Relaxed structures: R-3c Ga2O3(01-12) on Cm AlGa3N4(010) [wurtzite (11-20)]

2 cells of Ga2O3(01-12) on 1 of AlGa3N4(010), with [01-1-1] along [001]; the film is strained by +3.0% and +2.9% in the plane and −2.7% along its normal. The learned potential PET-MAD placed the film on the substrate, for up to three pairs of terminations. DFT then relaxed up to 6 Å on each side of the interface, with the rest of the substrate held and the rest of the film rigid, and the same atoms of each slab alone.

The strained slab of R-3c Ga2O3(01-12) alone (40 Ga and 60 O atoms), relaxed in r2SCAN+rVV10:
100
Lattice="5.4754 0 0 0.0009 10.2742 0 0 0 30.24" pbc="T T F"
O 3.878 3.731 7.033
O 1.141 4.794 7.032
O 3.878 8.869 7.032
O 1.141 9.931 7.032
Ga 2.957 0.184 7.452
Ga 0.22 3.206 7.452
Ga 2.958 5.32 7.452
Ga 0.22 8.343 7.452
O 4.392 1.376 7.957
O 1.654 2.012 7.957
O 4.393 6.513 7.957
O 1.655 7.15 7.956
Ga 0.475 0.487 8.731
Ga 3.213 2.902 8.731
Ga 0.476 5.624 8.731
Ga 3.213 8.039 8.73
O 5.253 3.813 9.208
O 2.515 4.713 9.208
O 5.254 8.95 9.208
O 2.516 9.851 9.208
O 0.652 1.21 10.494
O 3.39 2.179 10.493
O 0.652 6.348 10.494
O 3.39 7.316 10.492
Ga 2.671 0.4 10.892
Ga 5.408 2.99 10.892
Ga 2.671 5.537 10.892
Ga 5.408 8.128 10.892
O 1.414 3.994 11.621
O 4.152 4.532 11.618
O 1.414 9.131 11.621
O 4.152 9.669 11.619
Ga 0.164 0.414 12.3
Ga 2.902 2.975 12.302
Ga 0.164 5.551 12.3
Ga 2.903 8.113 12.302
O 2.157 1.189 12.649
O 4.889 2.2 12.648
O 2.157 6.326 12.649
O 4.889 7.337 12.648
O 3.075 3.761 14.044
O 0.334 4.772 14.044
O 3.075 8.898 14.044
O 0.335 9.909 14.044
Ga 2.32 0.409 14.393
Ga 5.059 2.988 14.39
Ga 2.321 5.546 14.393
Ga 5.059 8.125 14.39
O 3.813 1.418 15.112
O 1.078 1.973 15.108
O 3.814 6.555 15.112
O 1.078 7.11 15.108
Ga 5.306 0.407 15.833
Ga 2.568 2.982 15.831
Ga 5.307 5.544 15.833
Ga 2.569 8.12 15.831
O 4.562 3.757 16.181
O 1.818 4.769 16.179
O 4.562 8.895 16.181
O 1.818 9.906 16.179
O 0.004 1.192 17.576
O 2.738 2.204 17.575
O 0.004 6.329 17.576
O 2.739 7.341 17.575
Ga 1.988 0.419 17.921
Ga 4.725 2.978 17.925
Ga 1.988 5.556 17.921
Ga 4.726 8.115 17.925
O 0.743 3.986 18.644
O 3.482 4.541 18.64
O 0.743 9.123 18.644
O 3.483 9.678 18.64
Ga 4.971 0.403 19.353
Ga 2.233 2.992 19.355
Ga 4.971 5.54 19.353
Ga 2.233 8.129 19.355
O 1.5 1.211 19.739
O 4.236 2.181 19.74
O 1.5 6.349 19.739
O 4.237 7.319 19.74
O 2.397 3.815 21.043
O 5.133 4.719 21.043
O 2.397 8.952 21.043
O 5.133 9.857 21.043
Ga 1.667 0.489 21.509
Ga 4.406 2.906 21.509
Ga 1.668 5.627 21.509
Ga 4.407 8.043 21.509
O 3.234 1.373 22.286
O 0.499 2.021 22.283
O 3.235 6.51 22.286
O 0.499 7.158 22.283
Ga 4.664 0.184 22.797
Ga 1.926 3.212 22.797
Ga 4.664 5.321 22.797
Ga 1.927 8.349 22.797
O 3.748 3.726 23.223
O 1.009 4.805 23.224
O 3.748 8.863 23.223
O 1.01 9.943 23.224
